Relaxed structures from a DFT study of these cases:
- an O vacancy with added H near the interface of amorphous HfO2 on amorphous InGa3Zn2O8
- an O vacancy near the interface of amorphous HfO2 on amorphous InGa3Zn2O8

They can include metastable forms and reference structures, such as a clean host or a free molecule. Learned potentials proposed many of the starting structures, and made any amorphous part.

A periodic cell (Ga30HHf40In10O159Zn20, charge +1), relaxed in r2SCAN:
260
Lattice="11 0 0 0 11 0 0 0 25.96" pbc="T T T"
Ga 0.867 4.823 0.188
O 0.63 1.327 0.402
Ga 1.802 9.363 0.558
O 4.509 5.721 0.73
O 4.289 10.981 0.665
O 0.476 8.099 0.843
O 10.274 5.828 0.94
O 3.434 8.446 0.905
Zn 4.775 1.879 0.994
In 9.744 2.436 1.106
O 7.698 9.952 1.292
Zn 7.287 0.838 1.704
O 1.827 5.516 1.666
O 7.179 5.853 1.698
Zn 7.074 7.965 1.772
In 9.788 9.799 1.813
O 1.051 10.374 1.954
Ga 1.409 1.299 2.144
O 6.221 2.623 2.14
Zn 5.702 4.572 2.064
Ga 4.5 9.771 2.094
O 3.163 2.029 2.186
Ga 0.502 6.78 2.262
O 9.013 7.777 2.342
O 0.598 3.047 2.386
O 9.331 0.849 2.472
Ga 8.888 5.617 2.532
In 3.461 6.769 2.451
O 8.906 3.727 2.568
Zn 2.629 3.845 2.705
O 5.232 8.079 2.846
O 5.774 0.059 2.986
O 1.705 7.856 3.159
O 4.236 4.911 3.377
O 3.35 10.157 3.492
Zn 7.542 2.873 3.62
O 10.584 5.81 3.558
Zn 4.049 1.005 3.71
Ga 1.501 9.667 3.733
Ga 0.156 4.082 3.884
O 10.299 9.645 3.985
O 1.165 0.775 4.074
O 8.168 6.058 4.295
In 10.072 0.799 4.502
In 9.047 7.962 4.493
Ga 6.734 10.663 4.485
O 1.89 4.289 4.575
Ga 5.434 7.894 4.702
O 7.085 8.897 4.711
O 8.007 0.99 4.944
O 3.477 6.926 4.869
O 10.251 2.973 5.042
O 6.616 3.559 5.117
Ga 3.462 5.073 5.156
O 3.672 1.995 5.255
Ga 7.2 5.206 5.552
O 1.61 9.356 5.598
O 5.873 6.448 5.715
O 5.851 0.266 5.992
In 1.88 1.31 6.015
Zn 5.057 2.91 6.149
Ga 2.755 8.062 6.101
O 4.56 8.732 6.349
O 9.727 7.926 6.464
O 10.798 0.36 6.567
Zn -0.001 9.353 6.68
Ga 7.43 1.149 6.768
Ga 10.42 3.426 6.808
O 4.061 4.534 6.836
Ga 4.708 10.422 7.131
O 7.894 5.237 7.292
O 10.487 5.173 7.313
O 3.009 0.101 7.414
O 1.029 2.691 7.353
Zn 5.667 7.288 7.393
O 9.055 2.348 7.567
O 6.274 2.353 7.591
Ga 9.084 6.659 7.63
O 2.023 7.457 7.677
O 8.285 10.795 7.788
Ga 9.901 0.664 8.212
Zn 0.916 5.934 8.205
O 7.389 7.696 8.24
O 5.742 10.448 8.648
In 7.663 3.635 8.666
Ga 4.199 4.703 8.74
O 0.363 9.848 8.673
O 4.537 6.697 8.851
Ga 7.421 9.47 8.863
Ga 2.151 10.424 8.905
Zn 1.746 2.691 9.059
Zn 5.413 1.615 9.208
O 3.731 2.943 9.228
O 10.179 6.944 9.23
Ga 2.858 7.457 9.392
O 2.367 5.512 9.547
O 3.431 9.249 9.528
O 5.979 4.651 9.606
O 1.87 0.83 10.024
O 9.898 1.065 10.045
Ga 10.692 8.71 10.023
O 7.156 2.076 10.098
O 8.9 9.388 10.143
In 6.271 6.681 10.186
O 8.861 4.193 10.419
O 6.378 8.864 10.495
O 1.374 7.829 10.572
Ga 4.838 9.967 10.62
Ga 9.504 5.909 10.675
O 4.774 0.786 10.799
O 1.129 3.272 10.81
Ga 8.308 0.98 11.033
Zn 0.415 0.343 11.194
O 8.097 6.898 11.173
In 3.236 2.046 11.277
Ga 1.811 4.99 11.302
Zn 7.177 3.506 11.519
O 10.906 5.384 11.743
Ga 7.901 8.835 11.682
O 4.968 6.715 11.839
O 0.026 9.546 11.815
In 10.284 3.135 11.902
O 3.349 4.049 11.903
O 7.634 10.742 12.222
O 4.442 9.449 12.334
Ga 1.229 8.097 12.442
O 8.382 2.214 12.498
Ga 4.665 5.095 12.53
O 10.957 1.318 12.743
O 2.029 6.306 12.814
O 6.204 4.195 12.938
O 2.742 1.029 13.012
Zn 5.598 8.145 13.123
O 7.52 8.245 13.376
H 9.062 5.453 13.528
O 10.662 7.677 13.524
Zn 3.435 10.302 13.625
Zn 10.207 9.605 13.726
O 0.31 3.657 13.822
Hf 0.136 5.723 13.883
O 2.195 8.642 14.004
Hf 7.409 0.772 14.075
Hf 1.301 1.786 14.165
O 4.303 5.278 14.398
Zn 8.319 6.787 14.416
O 5.748 2.049 14.665
Hf 3.189 6.96 14.717
O 8.845 10.58 14.757
O 4.942 7.957 14.943
O 0.456 10.69 14.923
Hf 5.743 4.028 15.012
O 6.081 10.627 15.234
O 8.559 2.134 15.269
O 1.622 5.75 15.317
O 2.96 2.483 15.455
O 7.384 5.048 15.541
O 3.252 10.619 15.537
O 10.077 5.816 15.673
O 0.482 1.893 15.998
Hf 9.175 3.991 15.97
Hf 9.889 0.716 16.124
Hf 4.567 1.039 16.065
O 7.892 7.742 16.131
Hf 1.556 9.462 16.174
Hf 6.176 8.853 16.395
O 2.729 7.715 16.588
O 0.012 8.043 16.684
O 5.449 3.913 16.995
O 10.986 4.009 17.072
Hf 0.708 6.152 17.094
Hf 1.868 2.938 17.175
O 5.462 7.146 17.523
O 10.193 10.295 17.499
O 5.934 1.176 17.569
O 8.44 4.196 17.726
Hf 9.143 8.402 17.677
Hf 6.82 5.635 17.791
O 7.55 9.686 17.809
O 3.508 1.836 17.868
O 9.506 1.757 17.89
O 4.984 9.65 17.943
O 2.135 10.1 17.897
O 2.198 4.815 17.997
Hf 3.693 8.049 18.447
O 1.067 1.802 18.675
O 8.244 6.79 18.665
Hf 5.3 2.81 18.793
O 10.753 5.693 18.9
Hf 10.126 3.562 18.962
O 1.655 7.471 18.964
Hf 6.398 10.889 19.173
Hf 10.066 0.344 19.264
Hf 2.676 0.48 19.339
O 6.068 4.76 19.39
O 10.128 8.383 19.505
O 3.839 6.425 19.671
O 6.929 2.07 19.771
Hf 1.79 5.589 19.93
O 4.644 0.901 19.964
O 3.255 9.39 20.081
O 8.342 10.756 20.09
O 0.777 10.745 20.196
O 8.875 4.465 20.259
O 4.199 3.405 20.419
O 0.736 3.872 20.361
Hf 9.462 6.454 20.444
O 9.873 2.012 20.475
Hf 0.958 8.727 20.501
O 6.125 9.698 20.885
O 2.39 1.549 21.16
Hf 4.747 5.29 21.18
Hf 7.622 3.206 21.288
O 0.409 6.751 21.255
O 8.048 7.639 21.3
Hf 0.581 2.217 21.541
O 2.665 5.558 21.746
Hf 8.076 9.585 21.786
Hf 4.369 9.015 21.865
O 10.248 9.423 21.904
Hf 4.231 1.983 22.008
O 6.651 4.865 21.958
O 5.287 7.143 22.008
O 2.281 8.403 22.13
O 6.244 2.104 22.497
O 9.141 5.687 22.478
O 4.257 10.934 22.52
O 8.722 2.759 22.927
O 4.257 3.944 22.895
Hf 7.23 6.644 22.945
O 0.503 3.421 23.125
Hf 1.635 6.733 23.077
O 0.427 0.892 23.234
O 7.139 8.689 23.449
O 8.651 10.72 23.46
Hf 10.639 10.114 23.715
Hf 9.687 4.323 23.841
O 3.185 1.691 24.015
O 0.342 8.184 23.962
O 4.253 8.894 24.011
Hf 7.114 2.188 24.412
O 3.097 6.326 24.403
O 0.307 5.762 24.501
O 5.788 5.938 24.459
Hf 3.936 10.837 24.56
O 6.082 0.293 24.696
Hf 1.283 2.133 24.678
O 8.444 6.652 24.734
Hf 4.143 4.452 24.785
O 8.028 3.952 25
O 1.929 10.306 24.964
Hf 7.487 9.912 25.124
O 5.432 2.985 25.403
Hf 10.19 7.335 25.385
Hf 4.622 7.431 25.356
O 10.674 3.473 25.521
O 2.33 3.792 25.476
O 9.591 9.401 25.477
Zn 7.22 5.49 25.798
O 8.221 1.309 25.891
O 6.27 8.372 25.957

A periodic cell (Ga30HHf40In10O159Zn20, charge +3), relaxed in r2SCAN:
260
Lattice="11 0 0 0 11 0 0 0 25.96" pbc="T T T"
Ga 0.852 4.817 0.224
O 0.623 1.327 0.392
Ga 1.802 9.358 0.567
O 4.52 5.72 0.737
O 4.284 10.988 0.657
O 0.473 8.1 0.863
O 3.436 8.456 0.917
Zn 4.785 1.882 1.004
O 10.272 5.818 0.951
In 9.737 2.441 1.098
O 7.709 9.973 1.29
Zn 7.293 0.855 1.699
O 1.834 5.529 1.678
O 7.178 5.86 1.699
Zn 7.083 7.977 1.764
In 9.801 9.81 1.81
O 1.061 10.385 1.947
Ga 1.416 1.31 2.131
O 6.237 2.622 2.139
Zn 5.724 4.572 2.1
Ga 4.502 9.777 2.096
O 3.168 2.038 2.175
Ga 0.514 6.792 2.282
O 9.02 7.789 2.316
O 0.606 3.068 2.353
O 9.336 0.859 2.453
Ga 8.89 5.621 2.526
In 3.467 6.773 2.477
O 8.908 3.733 2.555
Zn 2.646 3.849 2.71
O 5.237 8.084 2.845
O 5.778 0.062 2.966
O 1.717 7.871 3.168
O 4.247 4.912 3.385
O 3.359 10.173 3.494
Zn 7.568 2.863 3.625
O 10.583 5.823 3.563
Zn 4.071 1.018 3.697
Ga 1.513 9.68 3.727
Ga 0.164 4.091 3.862
O 10.31 9.655 3.978
O 1.167 0.786 4.051
O 8.162 6.078 4.273
In 10.081 0.809 4.481
In 9.059 7.97 4.471
Ga 6.752 10.668 4.453
O 1.893 4.285 4.572
Ga 5.458 7.904 4.698
O 7.103 8.908 4.699
O 8.018 1.008 4.909
O 3.47 6.918 4.874
O 10.248 2.979 5.008
O 6.623 3.566 5.105
O 3.685 2.013 5.237
Ga 3.462 5.07 5.162
Ga 7.198 5.218 5.524
O 1.624 9.373 5.598
O 5.875 6.456 5.715
O 5.87 0.284 5.953
In 1.898 1.301 5.971
Zn 5.066 2.921 6.139
Ga 2.764 8.07 6.093
O 4.576 8.733 6.333
O 9.727 7.944 6.447
O 10.807 0.36 6.55
Zn 10.996 9.366 6.65
Ga 7.439 1.173 6.726
Ga 10.438 3.439 6.766
O 4.069 4.54 6.846
Ga 4.737 10.431 7.082
O 1.044 2.685 7.295
O 7.91 5.25 7.254
O 10.515 5.185 7.268
O 3.039 0.097 7.375
Zn 5.665 7.288 7.395
O 9.068 2.371 7.531
O 6.287 2.357 7.573
Ga 9.105 6.652 7.585
O 2.046 7.478 7.691
O 8.287 10.827 7.772
Zn 0.965 5.921 8.135
Ga 9.902 0.71 8.164
O 7.396 7.696 8.248
In 7.663 3.657 8.619
O 5.741 10.449 8.62
Ga 4.255 4.711 8.742
O 0.402 9.843 8.672
Ga 7.428 9.487 8.817
Ga 2.199 10.377 8.841
Zn 1.889 2.644 8.929
O 4.561 6.702 8.88
Zn 5.465 1.569 9.193
O 3.817 2.929 9.208
O 10.193 6.947 9.183
Ga 2.858 7.439 9.417
O 2.39 5.512 9.527
O 6.022 4.671 9.625
O 3.432 9.22 9.573
O 1.974 0.799 9.962
O 9.943 1.106 10.01
Ga 10.704 8.671 9.958
O 7.167 2.121 10.083
O 8.936 9.403 10.099
In 6.327 6.698 10.181
O 8.887 4.24 10.312
O 6.398 8.883 10.479
Ga 9.54 5.926 10.625
O 1.332 7.801 10.623
Ga 4.839 9.947 10.641
O 1.223 3.216 10.667
O 4.851 0.763 10.829
Zn 0.495 0.301 11.026
Ga 8.334 1.074 11.011
In 3.299 2.026 11.241
Ga 1.875 4.91 11.247
O 8.158 6.911 11.229
Zn 7.248 3.58 11.507
Ga 7.925 8.879 11.612
In 10.392 3.06 11.664
O 10.938 5.306 11.678
O 3.442 4.039 11.834
O 0.007 9.518 11.842
O 5.067 6.666 11.879
O 7.714 10.824 12.204
O 8.556 2.352 12.398
O 4.474 9.415 12.364
Ga 1.09 8.043 12.503
Ga 4.738 5.047 12.556
O 10.95 1.16 12.679
O 2.071 6.279 12.82
O 2.748 0.966 12.955
O 6.253 4.118 13.013
Zn 5.608 8.078 13.152
O 7.484 8.44 13.319
Zn 10.22 10.447 13.325
O 0.862 3.564 13.387
O 10.556 7.368 13.552
Zn 3.388 10.229 13.602
Hf 0.344 5.475 13.786
Hf 7.234 0.589 14.121
Hf 1.35 1.76 14.114
O 2.08 8.575 14.056
H 8.616 5.178 14.287
O 9.499 4.799 14.43
O 4.269 5.203 14.424
Zn 8.926 7.931 14.438
O 5.594 1.929 14.695
Hf 3.173 6.906 14.731
O 8.867 10.452 14.695
O 4.897 7.899 14.965
O 0.525 10.83 15.015
Hf 5.704 3.925 15.068
O 8.303 1.879 15.313
O 6.046 10.502 15.286
O 1.518 5.728 15.384
O 2.803 2.322 15.503
O 3.234 10.48 15.528
O 0.045 2.254 15.699
O 7.355 4.781 15.731
Hf 9.863 0.64 16.056
Hf 4.473 0.941 16.137
Hf 9.106 3.582 16.135
O 7.987 7.783 16.102
Hf 1.523 9.43 16.164
Hf 6.156 8.743 16.456
O 2.679 7.624 16.642
O 10.896 7.88 16.639
O 5.302 3.848 17.044
O 10.912 4.278 17.001
Hf 1.733 2.975 17.137
Hf 0.909 6.246 17.305
O 5.489 7.072 17.544
O 10.195 10.269 17.469
O 5.849 1.124 17.584
O 9.447 1.834 17.738
Hf 6.834 5.504 17.839
Hf 9.116 8.374 17.776
O 7.506 9.634 17.85
O 3.388 1.823 17.884
O 8.447 4.17 17.877
O 4.943 9.593 17.933
O 2.077 10.097 17.87
O 2.224 4.735 18.065
O 0.892 1.827 18.523
Hf 3.714 7.995 18.498
O 8.233 6.749 18.677
Hf 5.206 2.762 18.831
Hf 10.159 3.656 19.02
O 10.81 5.701 18.999
O 1.682 7.42 18.989
Hf 10.065 0.432 19.181
Hf 6.406 10.891 19.209
Hf 2.661 0.446 19.349
O 6.112 4.636 19.46
O 10.162 8.334 19.534
O 3.861 6.385 19.718
O 6.891 2.005 19.756
O 4.598 0.88 19.955
Hf 1.824 5.543 20.069
O 3.224 9.39 20.073
O 8.395 10.748 20.055
O 0.723 10.77 20.146
O 9.86 2.049 20.418
O 0.788 3.828 20.398
O 8.933 4.486 20.361
O 4.144 3.414 20.462
Hf 9.477 6.474 20.532
Hf 0.94 8.752 20.57
O 6.137 9.732 20.902
O 2.345 1.542 21.12
Hf 7.564 3.215 21.254
Hf 4.772 5.277 21.269
O 0.448 6.74 21.306
O 8.048 7.669 21.305
Hf 0.532 2.167 21.579
O 2.696 5.576 21.843
Hf 8.104 9.612 21.796
Hf 4.368 9.024 21.899
O 10.309 9.401 21.927
O 6.675 4.889 21.999
O 5.29 7.162 22.019
Hf 4.184 1.994 22.052
O 2.281 8.427 22.152
O 6.21 2.121 22.469
O 9.16 5.775 22.546
O 4.232 10.945 22.52
O 8.704 2.782 22.871
O 4.272 3.954 22.94
Hf 7.235 6.691 22.995
O 0.495 3.417 23.118
O 0.439 0.889 23.247
Hf 1.636 6.759 23.16
O 7.144 8.733 23.442
O 8.694 10.727 23.451
Hf 9.688 4.314 23.827
Hf 10.675 10.107 23.764
O 3.172 1.696 24.006
O 0.352 8.183 24.009
O 4.258 8.9 24.016
Hf 7.092 2.205 24.398
O 0.293 5.761 24.519
O 5.786 5.963 24.467
O 3.094 6.349 24.46
Hf 3.927 10.84 24.573
O 6.075 0.31 24.668
Hf 1.279 2.156 24.693
Hf 4.144 4.476 24.843
O 8.401 6.721 24.791
O 8.027 3.965 24.974
O 1.914 10.292 24.959
Hf 7.5 9.954 25.135
O 5.431 2.991 25.408
Hf 10.174 7.33 25.423
Hf 4.632 7.45 25.392
O 10.662 3.475 25.509
O 2.324 3.799 25.491
O 9.607 9.42 25.489
Zn 7.218 5.482 25.808
O 8.21 1.309 25.855
O 6.267 8.42 25.957

A periodic cell (Ga30HHf40In10O159Zn20, net moment 1 μB), relaxed in r2SCAN:
260
Lattice="11 0 0 0 11 0 0 0 25.96" pbc="T T T"
Ga 0.858 4.838 0.197
O 0.637 1.333 0.38
Ga 1.808 9.357 0.552
O 4.274 10.986 0.649
O 4.513 5.733 0.716
O 0.524 8.056 0.814
O 10.268 5.825 0.939
O 3.444 8.455 0.902
Zn 4.773 1.882 0.996
In 9.74 2.438 1.1
O 7.694 9.967 1.302
Zn 7.289 0.854 1.717
O 1.83 5.509 1.671
O 7.171 5.861 1.7
Zn 7.074 7.972 1.783
In 9.784 9.81 1.825
O 1.037 10.365 1.932
Ga 1.404 1.292 2.138
O 6.228 2.613 2.128
Zn 5.721 4.566 2.1
Ga 4.496 9.772 2.091
O 3.157 2.027 2.173
Ga 0.505 6.775 2.266
O 9.027 7.782 2.318
O 0.587 3.04 2.373
O 9.333 0.857 2.465
O 8.884 3.722 2.544
Ga 8.886 5.607 2.526
In 3.465 6.764 2.465
Zn 2.635 3.839 2.703
O 5.227 8.075 2.849
O 5.762 0.052 2.975
O 1.707 7.856 3.151
O 4.242 4.904 3.372
O 3.335 10.162 3.473
Zn 7.563 2.838 3.633
O 10.582 5.8 3.552
Zn 4.051 1.004 3.705
Ga 1.495 9.659 3.735
Ga 0.164 4.072 3.885
O 10.311 9.636 3.978
O 1.167 0.758 4.058
O 8.161 6.054 4.275
In 10.078 0.792 4.508
In 9.057 7.95 4.488
Ga 6.738 10.648 4.465
O 1.898 4.276 4.558
Ga 5.441 7.882 4.71
O 7.096 8.881 4.681
O 8.006 0.985 4.925
O 3.46 6.899 4.876
O 10.227 2.969 5.022
O 6.591 3.558 5.083
Ga 3.468 5.05 5.168
O 3.68 1.978 5.256
Ga 7.201 5.189 5.535
O 1.616 9.324 5.601
O 5.877 6.431 5.716
O 5.867 0.228 5.984
In 1.902 1.246 6.013
Ga 2.753 8.026 6.131
Zn 5.062 2.895 6.159
O 4.569 8.689 6.352
O 9.722 7.908 6.461
O 10.809 0.33 6.562
Zn 0.002 9.325 6.684
Ga 7.443 1.11 6.763
Ga 10.437 3.402 6.793
O 4.07 4.518 6.85
Ga 4.736 10.378 7.124
O 1.062 2.678 7.298
O 7.908 5.201 7.266
O 10.514 5.156 7.278
O 3.032 0.031 7.406
Zn 5.655 7.232 7.416
O 6.291 2.32 7.576
O 9.08 2.318 7.562
Ga 9.104 6.614 7.614
O 2.034 7.434 7.723
O 8.296 10.761 7.796
Ga 9.913 0.64 8.211
Zn 0.933 5.877 8.231
O 7.39 7.649 8.259
In 7.68 3.607 8.648
O 0.381 9.812 8.679
O 5.75 10.404 8.651
Ga 4.221 4.66 8.77
O 4.543 6.644 8.894
Ga 7.433 9.428 8.87
Ga 2.186 10.335 8.892
Zn 1.782 2.635 9
Zn 5.441 1.532 9.193
O 3.768 2.877 9.195
O 10.19 6.894 9.216
Ga 2.845 7.392 9.462
O 6.013 4.606 9.638
O 2.355 5.474 9.602
O 3.44 9.177 9.6
O 1.939 0.771 9.982
Ga 10.701 8.659 10.005
O 9.909 1.028 10.053
O 7.172 2.033 10.068
In 6.314 6.647 10.201
O 8.936 9.335 10.152
O 8.867 4.155 10.421
O 6.413 8.836 10.518
O 1.317 7.816 10.639
O 1.131 3.158 10.738
Ga 9.535 5.87 10.669
Ga 4.852 9.905 10.676
O 4.837 0.729 10.834
Ga 8.3 0.945 11.02
Zn 0.477 0.37 11.124
In 3.279 1.996 11.239
O 8.137 6.851 11.226
Ga 1.821 4.833 11.353
Zn 7.168 3.483 11.477
O 10.93 5.29 11.724
Ga 7.944 8.801 11.701
O 3.46 4.014 11.8
In 10.278 3.108 11.909
O 5.038 6.681 11.878
O 0.042 9.571 11.907
O 7.699 10.701 12.236
O 4.49 9.383 12.396
O 8.337 2.159 12.499
Ga 4.709 5.058 12.544
Ga 1.085 8.028 12.525
O 10.891 1.238 12.77
O 2.711 0.919 12.933
O 2.066 6.293 12.864
O 6.239 4.135 12.951
Zn 5.659 8.066 13.181
O 1.081 3.627 13.371
O 7.562 8.264 13.404
Zn 10.262 10.422 13.445
O 10.556 7.345 13.45
Zn 3.411 10.218 13.628
H 9.651 4.2 13.767
Hf 0.271 5.464 13.884
Hf 7.345 0.804 14.071
Hf 1.41 1.822 14.131
O 2.056 8.608 14.091
O 4.342 5.247 14.417
Zn 8.882 7.406 14.52
O 5.635 2.02 14.682
Hf 3.172 6.913 14.724
O 8.867 10.673 14.746
Hf 5.825 4.017 15.015
O 4.896 7.952 14.975
O 0.533 10.917 15.078
O 8.353 2.138 15.325
O 6.088 10.617 15.263
O 1.673 5.62 15.384
O 2.852 2.338 15.52
O 3.275 10.54 15.536
O 7.434 5.007 15.58
O 10.103 5.778 15.576
O 0.076 2.378 15.652
Hf 9.214 3.953 15.958
Hf 9.859 0.843 16.11
Hf 4.56 0.975 16.109
O 7.944 7.824 16.163
Hf 1.525 9.47 16.159
Hf 6.164 8.854 16.412
O 2.661 7.657 16.606
O 10.96 8.056 16.666
O 5.441 3.948 17
Hf 0.725 6.2 17.112
Hf 1.801 3.002 17.165
O 0 4.121 17.184
O 5.475 7.177 17.54
O 10.175 10.362 17.473
O 5.928 1.203 17.587
Hf 9.133 8.477 17.739
O 8.464 4.26 17.753
Hf 6.853 5.636 17.776
O 9.474 1.834 17.883
O 3.491 1.907 17.899
O 4.95 9.701 17.911
O 7.513 9.714 17.856
O 2.164 10.059 17.892
O 2.231 4.827 18.027
Hf 3.676 8.083 18.432
O 1.018 1.714 18.48
O 8.246 6.837 18.681
Hf 5.282 2.851 18.781
O 10.761 5.769 18.94
Hf 10.075 3.632 18.986
O 1.648 7.502 18.977
Hf 10.09 0.395 19.234
Hf 6.414 10.946 19.204
Hf 2.69 0.485 19.312
O 6.085 4.782 19.394
O 10.138 8.449 19.534
O 3.835 6.47 19.683
O 6.921 2.096 19.773
Hf 1.788 5.618 19.939
O 4.637 0.921 19.969
O 3.258 9.419 20.085
O 8.371 10.802 20.096
O 0.789 10.784 20.175
O 0.761 3.864 20.31
O 8.863 4.521 20.302
O 4.215 3.442 20.432
O 9.894 2.05 20.458
Hf 9.463 6.509 20.463
Hf 0.97 8.768 20.524
O 6.144 9.754 20.913
O 2.374 1.605 21.099
Hf 4.743 5.33 21.186
Hf 7.579 3.255 21.291
O 0.413 6.788 21.275
O 8.051 7.695 21.308
Hf 0.569 2.254 21.555
O 2.66 5.582 21.754
Hf 8.105 9.637 21.801
Hf 4.376 9.047 21.866
O 10.28 9.468 21.923
Hf 4.209 2.014 22.006
O 6.638 4.909 21.975
O 5.295 7.185 22.01
O 2.287 8.434 22.144
O 6.223 2.131 22.492
O 9.141 5.742 22.486
O 4.228 10.965 22.511
O 8.701 2.812 22.913
O 4.247 3.973 22.902
Hf 7.236 6.69 22.957
O 0.479 3.469 23.117
Hf 1.631 6.759 23.092
O 0.439 0.924 23.228
O 7.183 8.722 23.469
O 8.678 10.759 23.477
Hf 10.668 10.139 23.745
Hf 9.66 4.37 23.858
O 3.164 1.712 24
O 0.325 8.193 23.96
O 4.273 8.921 24.008
Hf 7.1 2.199 24.408
O 3.103 6.36 24.402
O 0.305 5.78 24.506
O 5.792 5.964 24.453
Hf 3.919 10.857 24.555
O 6.068 0.308 24.675
Hf 1.272 2.177 24.675
O 8.451 6.616 24.743
Hf 4.145 4.482 24.797
O 1.912 10.289 24.941
O 8.02 3.946 25.025
Hf 7.496 9.959 25.144
O 5.421 2.993 25.391
Hf 10.184 7.35 25.399
Hf 4.632 7.456 25.364
O 10.665 3.487 25.514
O 2.326 3.82 25.466
O 9.603 9.413 25.492
Zn 7.198 5.489 25.807
O 8.212 1.287 25.867
O 6.286 8.391 25.953
